Relaxed structures from a DFT study of the reaction O-In(acac)2* + H2O → O-In(OH)(acac)* + Hacac (co-reactant's ligand exchange; following O-H* + In(acac)3 → O-In(acac)2* + Hacac; the grafted In is bonded to two O of the surface) on amorphous InGaZnO4 with 6.9 OH per nm²

They can include metastable forms and reference structures, such as a clean host or a free molecule. Learned potentials proposed many of the starting structures, and made any amorphous part.

A slab (C10Ga12H27In13O59Zn12), relaxed in r2SCAN+rVV10 with the first 49 atoms held:
133
Lattice="10.829 0 0 0.3179 10.7511 0 0 0 27.5" pbc="T T F"
H 6.159 1.301 6.038
H 9.985 6.903 6
O 6.706 1.677 6.732
H 1.831 8.44 6.737
O 10.09 6.826 6.95
O 8.868 9.608 7.05
H 6.772 5.285 7.134
O 2.513 8.651 7.381
H 3.297 10.146 7.561
Zn 3.717 7.121 7.902
Zn 6.086 3.032 8.03
O 6.423 4.947 7.963
O 2.601 5.678 8.016
In 7.698 0.346 8.124
Zn 0.766 6.134 8.088
Ga 9.493 8.29 8.071
O 3.888 10.652 8.162
O 5.386 7.717 8.442
O 4.489 2.702 9.114
O 0.259 7.92 9.051
O 1.716 3.176 9.243
Zn 1.709 9.127 9.236
Ga 4.83 9.322 9.173
O 7.258 2.042 9.269
In 2.622 1.39 9.402
H 9.552 5.044 9.396
O 10.501 5.272 9.447
O 6.345 10.305 9.376
O 8.415 7.617 9.45
In 3.377 4.463 9.578
In 6.727 6.307 9.645
O 9.246 10.389 9.787
O 0.994 0.127 9.881
O 3.435 8.629 10.243
In 5.629 1.426 10.6
O 8.09 4.944 10.619
O 4.987 5.459 10.582
Ga 10.218 0.599 10.681
O 9.913 2.411 10.734
Zn 8.079 2.971 10.749
In 10.23 7.105 10.838
In 7.68 9.351 10.783
In 0.573 3.853 10.89
O 3.678 0.929 11.12
O 2.184 5.177 11.183
Zn 4.381 7.154 11.381
O 6.287 7.765 11.385
O 6.467 2.804 11.964
Zn 2.419 8.977 11.968
O 0.557 8.513 11.886
O 6.57 0.07 11.977
O 1.528 2.29 12.07
O 10.386 5.543 12.199
Zn 5.67 4.568 12.292
Ga 8.669 4.986 12.433
O 9.954 0.338 12.525
O 8.751 8.313 12.488
Ga 2.894 1.189 12.866
O 3.327 7.33 12.919
Ga 7.087 7.534 13.064
Ga 10.272 9.337 13.102
O 8.892 3.314 13.198
O 7.164 5.713 13.203
In 2.327 5.437 13.253
O 3.07 10.105 13.325
In 10.754 2.184 13.429
In 6.551 1.272 13.602
O 4.272 4.616 13.663
O 4.451 1.653 13.9
Zn 4.127 8.63 14.177
O 0.974 4.028 14.322
O 6.048 8.406 14.28
O 1.614 1.334 14.47
O 1.198 6.59 14.706
Ga 4.706 3.248 14.789
O 10.783 9.593 14.858
O 6.595 2.952 15.038
Ga 8.394 3.408 15.003
O 7.821 10.733 14.977
H 1.731 7.237 15.215
Zn 1.89 10.293 15.185
O 9.717 2.149 15.426
O 9.082 5.071 15.446
Ga 0.177 5.229 15.545
Ga 7.02 9.214 15.646
Zn 9.251 0.335 15.72
O 2.852 8.658 15.694
H 4.9 6.24 15.847
O 8.328 7.959 16.001
In 1.494 2.554 16.124
O 3.578 3.274 16.279
Zn 10.294 8.472 16.372
H 3.267 8.718 16.566
H 3.468 4.168 16.675
Ga 8.633 6.32 16.772
C 5.114 6.337 16.918
O 1.464 0.651 17.045
O 0.637 4.168 17.029
O 10.507 6.671 17.027
O 5.846 9.594 16.977
H 5.706 10.544 17.04
H 5.835 7.13 17.092
H 5.557 5.4 17.269
O 2.899 5.757 17.416
O 10.056 10.155 17.397
H 0.64 0.422 17.505
C 3.844 6.582 17.665
H 9.404 10.107 18.101
O 7.757 5.698 18.195
In 0.982 5.631 18.475
C 3.755 7.672 18.538
H 4.632 8.301 18.6
H 8.442 5.507 18.858
O 1.496 7.493 19.326
C 2.625 8.089 19.256
H 2.266 10.168 19.319
H 8.066 3.336 19.46
H 3.053 1.806 19.708
O 10.12 5.02 19.673
O 2.09 4.359 19.809
C 2.691 9.401 19.977
C 10.021 3.823 20.131
H 3.715 9.69 20.207
C 1.623 3.263 20.252
C 0.259 2.962 20.394
C 8.621 3.36 20.401
C 2.645 2.233 20.63
H 10.84 1.983 20.781
H 8.59 2.379 20.87
H 2.089 9.359 20.884
H 8.117 4.088 21.04
H 2.23 1.427 21.231
H 3.469 2.715 21.156

A slab (C10Ga12H27In13O59Zn12), relaxed in r2SCAN+rVV10 with the first 49 atoms held:
133
Lattice="10.829 0 0 0.3179 10.7511 0 0 0 27.5" pbc="T T F"
H 6.159 1.301 6.038
H 9.985 6.903 6
O 6.706 1.677 6.732
H 1.831 8.44 6.737
O 10.09 6.826 6.95
O 8.868 9.608 7.05
H 6.772 5.285 7.134
O 2.513 8.651 7.381
H 3.297 10.146 7.561
Zn 3.717 7.121 7.902
Zn 6.086 3.032 8.03
O 6.423 4.947 7.963
O 2.601 5.678 8.016
In 7.698 0.346 8.124
Zn 0.766 6.134 8.088
Ga 9.493 8.29 8.071
O 3.888 10.652 8.162
O 5.386 7.717 8.442
O 4.489 2.702 9.114
O 0.259 7.92 9.051
O 1.716 3.176 9.243
Zn 1.709 9.127 9.236
Ga 4.83 9.322 9.173
O 7.258 2.042 9.269
In 2.622 1.39 9.402
H 9.552 5.044 9.396
O 10.501 5.272 9.447
O 6.345 10.305 9.376
O 8.415 7.617 9.45
In 3.377 4.463 9.578
In 6.727 6.307 9.645
O 9.246 10.389 9.787
O 0.994 0.127 9.881
O 3.435 8.629 10.243
In 5.629 1.426 10.6
O 8.09 4.944 10.619
O 4.987 5.459 10.582
Ga 10.218 0.599 10.681
O 9.913 2.411 10.734
Zn 8.079 2.971 10.749
In 10.23 7.105 10.838
In 7.68 9.351 10.783
In 0.573 3.853 10.89
O 3.678 0.929 11.12
O 2.184 5.177 11.183
Zn 4.381 7.154 11.381
O 6.287 7.765 11.385
O 6.467 2.804 11.964
Zn 2.419 8.977 11.968
O 0.557 8.513 11.887
O 6.57 0.069 11.978
O 1.527 2.292 12.07
O 10.387 5.542 12.199
Zn 5.671 4.568 12.291
Ga 8.67 4.987 12.432
O 9.955 0.337 12.525
O 8.751 8.312 12.49
Ga 2.893 1.19 12.866
O 3.327 7.33 12.919
Ga 7.086 7.534 13.064
Ga 10.273 9.336 13.104
O 8.892 3.314 13.195
O 7.164 5.713 13.202
In 2.326 5.438 13.253
O 3.07 10.106 13.325
In 10.753 2.183 13.428
In 6.549 1.272 13.602
O 4.272 4.617 13.662
O 4.45 1.656 13.9
Zn 4.126 8.632 14.177
O 0.977 4.029 14.326
O 6.047 8.404 14.281
O 1.612 1.335 14.469
O 1.193 6.593 14.703
Ga 4.707 3.251 14.788
O 10.78 9.593 14.861
O 6.595 2.954 15.036
Ga 8.393 3.41 15
O 7.818 10.733 14.978
H 1.726 7.241 15.211
Zn 1.889 10.296 15.189
O 9.714 2.152 15.424
O 9.082 5.076 15.434
Ga 0.176 5.233 15.545
Ga 7.014 9.215 15.646
Zn 9.249 0.338 15.717
O 2.847 8.659 15.692
H 4.89 6.242 15.853
O 8.321 7.961 16.009
In 1.497 2.561 16.12
O 3.579 3.278 16.279
Zn 10.286 8.476 16.377
H 3.262 8.716 16.565
H 3.47 4.171 16.678
Ga 8.627 6.317 16.767
C 5.105 6.346 16.923
O 1.467 0.659 17.046
O 0.631 4.169 17.031
O 10.5 6.672 17.027
O 5.831 9.602 16.968
H 5.699 10.553 17.032
H 5.822 7.144 17.091
H 5.554 5.413 17.279
O 2.894 5.756 17.427
O 10.065 10.166 17.394
H 0.639 0.43 17.499
C 3.836 6.588 17.67
H 9.433 10.144 18.116
O 7.75 5.664 18.177
In 0.973 5.632 18.478
C 3.742 7.683 18.537
H 4.615 8.318 18.591
H 8.433 5.488 18.845
C 2.609 8.101 19.249
O 1.484 7.498 19.324
H 2.276 10.185 19.269
H 8.049 3.346 19.533
O 10.107 5.044 19.683
H 3.029 1.817 19.781
O 2.075 4.36 19.817
C 2.666 9.423 19.953
C 10.002 3.865 20.183
H 3.686 9.702 20.212
C 1.6 3.284 20.299
C 0.234 3.003 20.464
C 8.6 3.422 20.475
C 2.615 2.254 20.694
H 2.035 9.402 20.84
H 10.809 2.04 20.885
H 8.565 2.468 20.995
H 8.094 4.186 21.069
H 3.436 2.738 21.222
H 2.192 1.457 21.303

A slab (C10Ga12H27In13O59Zn12), relaxed in r2SCAN+rVV10 with the first 49 atoms held:
133
Lattice="10.829 0 0 0.3179 10.7511 0 0 0 27.5" pbc="T T F"
H 6.159 1.301 6.038
H 9.985 6.903 6
O 6.706 1.677 6.732
H 1.831 8.44 6.737
O 10.09 6.826 6.95
O 8.868 9.608 7.05
H 6.772 5.285 7.134
O 2.513 8.651 7.381
H 3.297 10.146 7.561
Zn 3.717 7.121 7.902
Zn 6.086 3.032 8.03
O 6.423 4.947 7.963
O 2.601 5.678 8.016
In 7.698 0.346 8.124
Zn 0.766 6.134 8.088
Ga 9.493 8.29 8.071
O 3.888 10.652 8.162
O 5.386 7.717 8.442
O 4.489 2.702 9.114
O 0.259 7.92 9.051
O 1.716 3.176 9.243
Zn 1.709 9.127 9.236
Ga 4.83 9.322 9.173
O 7.258 2.042 9.269
In 2.622 1.39 9.402
H 9.552 5.044 9.396
O 10.501 5.272 9.447
O 6.345 10.305 9.376
O 8.415 7.617 9.45
In 3.377 4.463 9.578
In 6.727 6.307 9.645
O 9.246 10.389 9.787
O 0.994 0.127 9.881
O 3.435 8.629 10.243
In 5.629 1.426 10.6
O 8.09 4.944 10.619
O 4.987 5.459 10.582
Ga 10.218 0.599 10.681
O 9.913 2.411 10.734
Zn 8.079 2.971 10.749
In 10.23 7.105 10.838
In 7.68 9.351 10.783
In 0.573 3.853 10.89
O 3.678 0.929 11.12
O 2.184 5.177 11.183
Zn 4.381 7.154 11.381
O 6.287 7.765 11.385
O 6.467 2.804 11.964
Zn 2.419 8.977 11.968
O 0.557 8.513 11.886
O 6.57 0.07 11.977
O 1.528 2.29 12.071
O 10.386 5.543 12.199
Zn 5.671 4.568 12.292
Ga 8.67 4.986 12.433
O 9.955 0.338 12.525
O 8.751 8.315 12.487
Ga 2.894 1.189 12.866
O 3.327 7.33 12.918
Ga 7.087 7.534 13.064
Ga 10.273 9.337 13.102
O 8.892 3.313 13.198
O 7.166 5.713 13.203
In 2.328 5.436 13.253
O 3.071 10.105 13.325
In 10.755 2.183 13.429
In 6.551 1.272 13.602
O 4.273 4.615 13.664
O 4.451 1.654 13.901
Zn 4.128 8.63 14.176
O 0.974 4.027 14.322
O 6.048 8.405 14.28
O 1.615 1.333 14.471
O 1.207 6.585 14.716
Ga 4.707 3.248 14.79
O 10.784 9.592 14.858
O 6.596 2.952 15.038
Ga 8.395 3.407 15.003
O 7.822 10.733 14.976
H 1.738 7.235 15.223
Zn 1.89 10.293 15.187
O 9.717 2.148 15.426
O 9.084 5.069 15.446
Ga 0.179 5.227 15.547
Ga 7.02 9.214 15.644
Zn 9.252 0.335 15.72
O 2.855 8.659 15.695
H 4.895 6.229 15.848
O 8.328 7.957 15.999
In 1.497 2.555 16.124
O 3.579 3.275 16.281
Zn 10.293 8.471 16.371
H 3.273 8.719 16.565
H 3.468 4.17 16.676
Ga 8.632 6.319 16.772
C 5.113 6.335 16.917
O 1.466 0.65 17.047
O 0.64 4.166 17.032
O 10.504 6.67 17.029
O 5.849 9.596 16.977
H 5.712 10.546 17.04
H 5.831 7.132 17.082
H 5.562 5.402 17.274
O 2.899 5.753 17.42
O 10.057 10.154 17.396
H 0.643 0.423 17.509
C 3.845 6.58 17.667
H 9.405 10.109 18.101
O 7.754 5.69 18.191
In 0.981 5.634 18.476
C 3.754 7.673 18.535
H 4.631 8.303 18.595
H 8.439 5.492 18.852
C 2.622 8.097 19.245
H 2.358 10.191 19.245
O 1.493 7.502 19.317
H 8.094 3.286 19.384
H 3.083 1.834 19.702
O 10.116 5.003 19.664
O 2.09 4.376 19.821
C 2.69 9.418 19.949
C 10.026 3.798 20.101
C 1.632 3.269 20.248
C 8.628 3.31 20.338
H 3.707 9.664 20.253
C 0.271 2.946 20.366
C 2.664 2.248 20.624
H 10.861 1.959 20.737
H 8.605 2.322 20.794
H 2.019 9.422 20.807
H 8.096 4.022 20.972
H 2.254 1.433 21.216
H 3.478 2.735 21.16

A slab (C10Ga12H27In13O59Zn12), relaxed in r2SCAN+rVV10 with the first 49 atoms held:
133
Lattice="10.829 0 0 0.3179 10.7511 0 0 0 27.5" pbc="T T F"
H 6.159 1.301 6.038
H 9.985 6.903 6
O 6.706 1.677 6.732
H 1.832 8.44 6.737
O 10.09 6.826 6.95
O 8.868 9.608 7.05
H 6.772 5.285 7.134
O 2.513 8.651 7.381
H 3.297 10.146 7.561
Zn 3.717 7.121 7.902
Zn 6.086 3.032 8.03
O 6.423 4.947 7.963
O 2.601 5.678 8.016
In 7.698 0.346 8.124
Zn 0.766 6.134 8.088
Ga 9.493 8.29 8.071
O 3.888 10.652 8.162
O 5.386 7.717 8.442
O 4.489 2.702 9.114
O 0.259 7.92 9.051
O 1.716 3.176 9.243
Zn 1.709 9.127 9.236
Ga 4.83 9.322 9.173
O 7.258 2.042 9.269
In 2.622 1.39 9.402
H 9.552 5.044 9.396
O 10.501 5.272 9.447
O 8.415 7.617 9.45
O 6.345 10.305 9.376
In 3.377 4.463 9.578
In 6.727 6.307 9.645
O 9.246 10.39 9.787
O 0.994 0.127 9.881
O 3.435 8.628 10.243
In 5.629 1.426 10.6
O 8.09 4.944 10.619
O 4.987 5.459 10.582
Ga 10.218 0.599 10.681
O 9.913 2.411 10.734
Zn 8.079 2.971 10.749
In 10.23 7.105 10.838
In 7.68 9.351 10.783
In 0.573 3.853 10.89
O 3.678 0.929 11.12
O 2.184 5.177 11.183
Zn 4.381 7.154 11.381
O 6.286 7.765 11.385
O 6.467 2.804 11.964
Zn 2.419 8.978 11.968
O 0.557 8.513 11.887
O 6.57 0.07 11.977
O 1.528 2.291 12.07
O 10.387 5.542 12.198
Zn 5.671 4.568 12.291
Ga 8.67 4.987 12.433
O 9.955 0.337 12.525
O 8.751 8.312 12.488
Ga 2.893 1.19 12.867
O 3.327 7.33 12.918
Ga 7.086 7.535 13.064
Ga 10.273 9.336 13.103
O 8.891 3.313 13.194
O 7.164 5.713 13.202
In 2.327 5.437 13.253
O 3.07 10.106 13.325
In 10.753 2.184 13.428
In 6.55 1.272 13.602
O 4.273 4.617 13.662
O 4.45 1.655 13.9
Zn 4.127 8.63 14.175
O 0.977 4.028 14.325
O 6.047 8.406 14.281
O 1.613 1.334 14.468
O 1.198 6.59 14.706
Ga 4.707 3.251 14.788
O 10.781 9.592 14.86
O 6.596 2.953 15.036
Ga 8.394 3.41 15
O 7.819 10.733 14.977
H 1.73 7.24 15.213
Zn 1.888 10.294 15.186
O 9.715 2.151 15.423
O 9.084 5.075 15.432
Ga 0.178 5.231 15.546
Ga 7.018 9.214 15.647
Zn 9.249 0.337 15.716
O 2.848 8.657 15.69
H 4.885 6.242 15.846
O 8.326 7.959 16.002
In 1.498 2.559 16.121
O 3.579 3.277 16.279
Zn 10.289 8.473 16.375
H 3.261 8.709 16.564
H 3.47 4.169 16.679
Ga 8.629 6.316 16.764
C 5.104 6.34 16.916
O 1.467 0.654 17.044
O 0.631 4.166 17.032
O 10.502 6.669 17.025
O 5.848 9.595 16.982
H 5.71 10.545 17.046
H 5.823 7.135 17.085
H 5.551 5.403 17.265
O 2.895 5.749 17.428
O 10.063 10.164 17.394
H 0.641 0.426 17.499
C 3.837 6.582 17.668
H 9.425 10.137 18.113
O 7.747 5.668 18.172
In 0.975 5.63 18.478
C 3.745 7.679 18.53
H 4.618 8.314 18.583
H 8.429 5.495 18.843
C 2.61 8.103 19.239
H 2.369 10.201 19.208
O 1.485 7.501 19.316
H 8.049 3.337 19.519
O 10.102 5.05 19.679
H 3.07 1.859 19.831
O 2.067 4.362 19.826
C 2.671 9.432 19.929
C 9.993 3.872 20.182
C 1.589 3.29 20.314
H 3.682 9.67 20.258
C 0.222 3.01 20.472
C 8.589 3.431 20.466
C 2.603 2.267 20.732
H 1.978 9.452 20.768
H 10.794 2.049 20.896
H 8.549 2.486 21.002
H 8.073 4.203 21.041
H 2.167 1.45 21.303
H 3.389 2.754 21.309

A slab (C10Ga12H27In13O59Zn12), relaxed in r2SCAN+rVV10 with the first 49 atoms held:
133
Lattice="10.829 0 0 0.3179 10.7511 0 0 0 30" pbc="T T F"
H 6.159 1.301 6.038
H 9.985 6.903 6
O 6.706 1.677 6.732
H 1.831 8.44 6.737
O 10.09 6.826 6.95
O 8.868 9.608 7.05
H 6.772 5.285 7.134
O 2.513 8.651 7.381
H 3.297 10.146 7.561
Zn 3.717 7.121 7.902
Zn 6.086 3.032 8.03
O 6.423 4.947 7.963
O 2.601 5.678 8.016
In 7.698 0.346 8.124
Zn 0.766 6.134 8.088
Ga 9.493 8.29 8.071
O 3.888 10.652 8.162
O 5.386 7.717 8.442
O 4.489 2.702 9.114
O 0.259 7.92 9.051
O 1.716 3.176 9.243
Zn 1.709 9.127 9.236
Ga 4.83 9.322 9.173
O 7.258 2.042 9.269
In 2.622 1.39 9.402
H 9.552 5.044 9.396
O 10.501 5.272 9.447
O 6.345 10.305 9.376
O 8.415 7.617 9.45
In 3.377 4.463 9.578
In 6.727 6.307 9.645
O 9.246 10.389 9.787
O 0.994 0.127 9.881
O 3.435 8.629 10.243
In 5.629 1.426 10.6
O 8.09 4.944 10.619
O 4.987 5.459 10.582
Ga 10.218 0.599 10.681
O 9.913 2.411 10.734
Zn 8.079 2.971 10.749
In 10.23 7.105 10.838
In 7.68 9.351 10.783
In 0.573 3.853 10.89
O 3.678 0.929 11.12
O 2.184 5.177 11.183
Zn 4.381 7.154 11.381
O 6.287 7.765 11.385
O 6.467 2.804 11.964
Zn 2.419 8.977 11.968
O 0.557 8.513 11.886
O 6.57 0.07 11.977
O 1.528 2.291 12.07
O 10.386 5.542 12.199
Zn 5.67 4.568 12.292
Ga 8.669 4.987 12.433
O 9.955 0.338 12.525
O 8.752 8.312 12.488
Ga 2.893 1.189 12.867
O 3.327 7.33 12.919
Ga 7.087 7.535 13.065
Ga 10.273 9.337 13.103
O 8.891 3.313 13.197
O 7.164 5.713 13.203
In 2.326 5.437 13.253
O 3.07 10.105 13.325
In 10.754 2.184 13.428
In 6.55 1.271 13.602
O 4.271 4.615 13.663
O 4.451 1.654 13.899
Zn 4.127 8.631 14.176
O 0.975 4.028 14.323
O 6.048 8.407 14.28
O 1.615 1.334 14.469
O 1.194 6.592 14.703
Ga 4.706 3.248 14.789
O 10.783 9.593 14.859
O 6.595 2.952 15.037
Ga 8.394 3.408 15.002
O 7.822 10.733 14.976
H 1.728 7.237 15.211
Zn 1.888 10.294 15.187
O 9.717 2.15 15.425
O 9.082 5.071 15.442
Ga 0.176 5.23 15.545
Ga 7.021 9.214 15.645
Zn 9.251 0.337 15.721
O 2.851 8.659 15.692
H 4.891 6.232 15.839
O 8.328 7.956 15.994
In 1.495 2.557 16.122
O 3.578 3.274 16.279
Zn 10.292 8.472 16.371
H 3.263 8.711 16.567
H 3.468 4.168 16.675
Ga 8.631 6.319 16.769
C 5.11 6.332 16.908
O 1.463 0.653 17.044
O 0.635 4.167 17.03
O 10.505 6.67 17.026
O 5.856 9.594 16.984
H 5.715 10.543 17.047
H 5.832 7.126 17.077
H 5.556 5.396 17.26
O 2.897 5.752 17.415
O 10.055 10.156 17.395
H 0.641 0.425 17.507
C 3.844 6.578 17.66
H 9.406 10.116 18.103
O 7.752 5.692 18.188
In 0.981 5.632 18.476
C 3.757 7.669 18.531
H 4.634 8.298 18.59
H 8.437 5.505 18.852
C 2.627 8.091 19.247
O 1.498 7.495 19.319
H 2.287 10.172 19.292
H 8.063 3.338 19.455
H 3.058 1.819 19.739
O 10.114 5.025 19.67
O 2.084 4.363 19.815
C 2.695 9.406 19.961
C 10.014 3.831 20.135
H 3.718 9.687 20.202
C 1.615 3.271 20.267
C 0.25 2.971 20.407
C 8.613 3.368 20.4
C 2.636 2.243 20.655
H 10.831 1.995 20.799
H 8.58 2.39 20.874
H 2.081 9.376 20.86
H 8.103 4.099 21.031
H 3.451 2.727 21.193
H 2.215 1.436 21.251

A slab (C10Ga12H29In13O60Zn12), relaxed in r2SCAN+rVV10 with the first 49 atoms held:
136
Lattice="10.829 0 0 0.3179 10.7511 0 0 0 30" pbc="T T F"
H 6.159 1.301 6.038
H 9.985 6.903 6
O 6.706 1.677 6.732
H 1.831 8.44 6.737
O 10.09 6.826 6.95
O 8.868 9.608 7.05
H 6.772 5.285 7.134
O 2.513 8.651 7.381
H 3.297 10.146 7.561
Zn 3.717 7.121 7.902
Zn 6.086 3.032 8.03
O 6.423 4.947 7.963
O 2.601 5.678 8.016
In 7.698 0.346 8.124
Zn 0.766 6.134 8.088
Ga 9.493 8.29 8.071
O 3.888 10.652 8.162
O 5.386 7.717 8.442
O 4.489 2.702 9.114
O 0.259 7.92 9.051
O 1.716 3.176 9.243
Zn 1.709 9.127 9.236
Ga 4.83 9.322 9.173
O 7.258 2.042 9.269
In 2.622 1.39 9.402
H 9.552 5.044 9.396
O 10.501 5.272 9.447
O 6.345 10.305 9.376
O 8.415 7.617 9.45
In 3.377 4.463 9.578
In 6.727 6.307 9.645
O 9.246 10.389 9.787
O 0.994 0.127 9.881
O 3.435 8.629 10.243
In 5.629 1.426 10.6
O 8.09 4.944 10.619
O 4.987 5.459 10.582
Ga 10.218 0.599 10.681
O 9.913 2.411 10.734
Zn 8.079 2.971 10.749
In 10.23 7.105 10.838
In 7.68 9.351 10.783
In 0.573 3.853 10.89
O 3.678 0.929 11.12
O 2.184 5.177 11.183
Zn 4.381 7.154 11.381
O 6.287 7.765 11.385
O 6.467 2.804 11.964
Zn 2.419 8.977 11.968
O 0.557 8.516 11.882
O 6.571 0.071 11.975
O 1.529 2.293 12.075
O 10.383 5.542 12.199
Zn 5.669 4.57 12.296
Ga 8.668 4.982 12.433
O 9.953 0.343 12.521
O 8.753 8.317 12.48
Ga 2.898 1.19 12.868
O 3.328 7.324 12.918
Ga 7.094 7.535 13.065
Ga 10.273 9.342 13.101
O 8.894 3.319 13.219
O 7.168 5.714 13.21
In 2.326 5.425 13.253
O 3.074 10.103 13.324
In 10.757 2.175 13.439
In 6.566 1.282 13.594
O 4.272 4.607 13.669
O 4.462 1.646 13.898
Zn 4.129 8.625 14.166
O 0.959 4.023 14.327
O 6.051 8.426 14.273
O 1.631 1.336 14.473
O 1.214 6.573 14.705
Ga 4.705 3.237 14.795
O 10.807 9.602 14.843
O 7.533 0.004 14.961
Ga 8.398 3.39 15.023
O 6.596 2.949 15.051
H 1.743 7.236 15.198
Zn 1.889 10.287 15.176
O 9.725 2.134 15.439
O 9.076 5.03 15.547
Ga 0.191 5.222 15.566
Ga 7.085 9.215 15.596
O 2.857 8.648 15.685
Zn 9.259 0.328 15.797
O 8.387 7.939 15.85
H 4.873 6.183 15.85
In 1.491 2.534 16.137
O 3.581 3.25 16.287
Zn 10.355 8.481 16.362
H 3.235 8.666 16.576
H 3.475 4.137 16.701
Ga 8.669 6.379 16.769
C 5.116 6.323 16.91
O 1.447 0.623 17.039
O 0.673 4.161 17.04
O 10.554 6.672 17.008
H 5.818 7.142 17.03
O 6.016 9.584 17.039
H 5.749 10.51 17.029
H 5.593 5.409 17.278
O 10.04 10.102 17.419
H 0.637 0.387 17.521
O 2.931 5.702 17.487
C 3.859 6.56 17.685
H 9.338 9.866 18.063
O 7.815 6.155 18.329
H 7.185 9.289 18.401
In 0.984 5.619 18.498
C 3.759 7.674 18.523
H 4.627 8.318 18.567
H 8.136 3.211 18.814
H 8.461 5.719 18.917
H 7.94 8.078 18.952
O 7.958 9.051 18.952
H 2.359 10.177 19.246
O 1.515 7.472 19.348
C 2.632 8.085 19.255
O 10.032 4.947 19.534
C 8.524 3.162 19.836
C 9.921 3.702 19.843
H 3.069 1.851 19.874
O 1.978 4.358 19.922
C 2.692 9.408 19.953
H 8.471 2.134 20.189
C 0.15 2.859 20.181
C 1.505 3.224 20.254
H 3.707 9.657 20.261
H 10.728 1.842 20.449
H 7.878 3.798 20.445
C 2.51 2.223 20.738
H 2.017 9.411 20.807
H 2.049 1.378 21.244
H 3.224 2.716 21.397

A slab (C10Ga12H29In13O60Zn12), relaxed in r2SCAN+rVV10 with the first 49 atoms held:
136
Lattice="10.829 0 0 0.3179 10.7511 0 0 0 30" pbc="T T F"
H 6.159 1.301 6.038
H 9.985 6.903 6
O 6.706 1.677 6.732
H 1.831 8.44 6.737
O 10.09 6.826 6.95
O 8.868 9.608 7.05
H 6.772 5.285 7.134
O 2.513 8.651 7.381
H 3.297 10.146 7.561
Zn 3.717 7.121 7.902
Zn 6.086 3.032 8.03
O 6.423 4.947 7.963
O 2.601 5.678 8.016
In 7.698 0.346 8.124
Zn 0.766 6.134 8.088
Ga 9.493 8.29 8.071
O 3.888 10.652 8.162
O 5.386 7.717 8.442
O 4.489 2.702 9.114
O 0.259 7.92 9.051
O 1.716 3.176 9.243
Zn 1.709 9.127 9.236
Ga 4.83 9.322 9.173
O 7.258 2.042 9.269
In 2.622 1.39 9.402
H 9.552 5.044 9.396
O 10.501 5.272 9.447
O 6.345 10.305 9.376
O 8.415 7.617 9.45
In 3.377 4.463 9.578
In 6.727 6.307 9.645
O 9.246 10.389 9.787
O 0.994 0.127 9.881
O 3.435 8.629 10.243
In 5.629 1.426 10.6
O 8.09 4.944 10.619
O 4.987 5.459 10.582
Ga 10.218 0.599 10.681
O 9.913 2.411 10.734
Zn 8.079 2.971 10.749
In 10.23 7.105 10.838
In 7.68 9.351 10.783
In 0.573 3.853 10.89
O 3.678 0.929 11.12
O 2.184 5.177 11.183
Zn 4.381 7.154 11.381
O 6.287 7.765 11.385
O 6.467 2.804 11.964
Zn 2.419 8.977 11.968
O 0.555 8.507 11.917
O 6.559 0.072 11.973
O 1.531 2.299 12.149
O 10.401 5.541 12.197
Zn 5.682 4.574 12.285
Ga 8.686 4.978 12.433
O 9.988 0.336 12.533
O 8.761 8.31 12.474
Ga 2.917 1.224 12.865
O 3.319 7.345 12.917
Ga 7.115 7.52 13.053
Ga 10.259 9.338 13.141
O 8.898 3.308 13.194
O 7.174 5.702 13.19
In 2.322 5.431 13.26
O 3.061 10.137 13.288
In 10.762 2.171 13.507
In 6.554 1.301 13.591
O 4.277 4.643 13.645
O 4.441 1.694 13.907
Zn 4.19 8.63 14.105
O 0.989 4.046 14.344
O 6.084 8.404 14.252
O 1.589 1.287 14.638
O 1.242 6.618 14.75
Ga 4.722 3.297 14.792
O 7.504 0.007 14.918
O 10.778 9.601 14.9
Zn 1.873 10.147 14.949
O 6.594 2.99 15.025
Ga 8.392 3.459 15.002
O 9.688 2.188 15.439
O 9.092 5.134 15.389
H 1.804 7.11 15.366
Ga 0.171 5.267 15.564
Ga 7.036 9.245 15.609
Zn 9.212 0.388 15.772
O 3.226 8.938 15.788
H 4.79 6.427 15.995
O 8.331 8.022 16.015
In 1.531 2.615 16.195
O 3.606 3.365 16.286
H 3.948 9.321 16.33
H 3.5 4.258 16.675
Ga 8.637 6.381 16.74
Zn 10.356 8.634 16.67
O 5.758 9.725 16.841
O 0.605 4.219 17.035
H 5.796 10.675 16.994
C 5.009 6.524 17.063
O 10.483 6.708 17.073
H 5.693 7.35 17.239
H 2.096 8.983 17.186
H 5.515 5.613 17.4
O 2.785 5.904 17.469
O 1.254 9.325 17.543
O 9.542 10.264 17.492
O 1.307 1.137 17.643
H 1.364 10.332 17.616
C 3.74 6.681 17.832
H 8.666 10.121 17.86
O 7.704 5.645 18.074
H 0.663 1.46 18.287
In 0.889 5.62 18.545
H 8.358 5.396 18.748
C 3.669 7.613 18.871
H 4.546 8.231 19.012
H 8.006 3.166 19.256
O 9.993 4.892 19.627
O 1.462 7.247 19.738
C 2.577 7.868 19.713
H 2.832 1.567 19.826
O 1.989 4.236 19.795
C 9.903 3.683 20.049
C 8.503 3.177 20.23
C 0.146 2.84 20.349
C 1.517 3.156 20.26
H 1.968 9.777 20.35
H 10.727 1.863 20.744
C 2.524 2.138 20.708
H 8.472 2.181 20.664
C 2.668 9.006 20.684
H 3.667 9.431 20.741
H 7.943 3.873 20.858
H 3.401 2.644 21.108
H 2.116 1.444 21.44
H 2.341 8.673 21.67
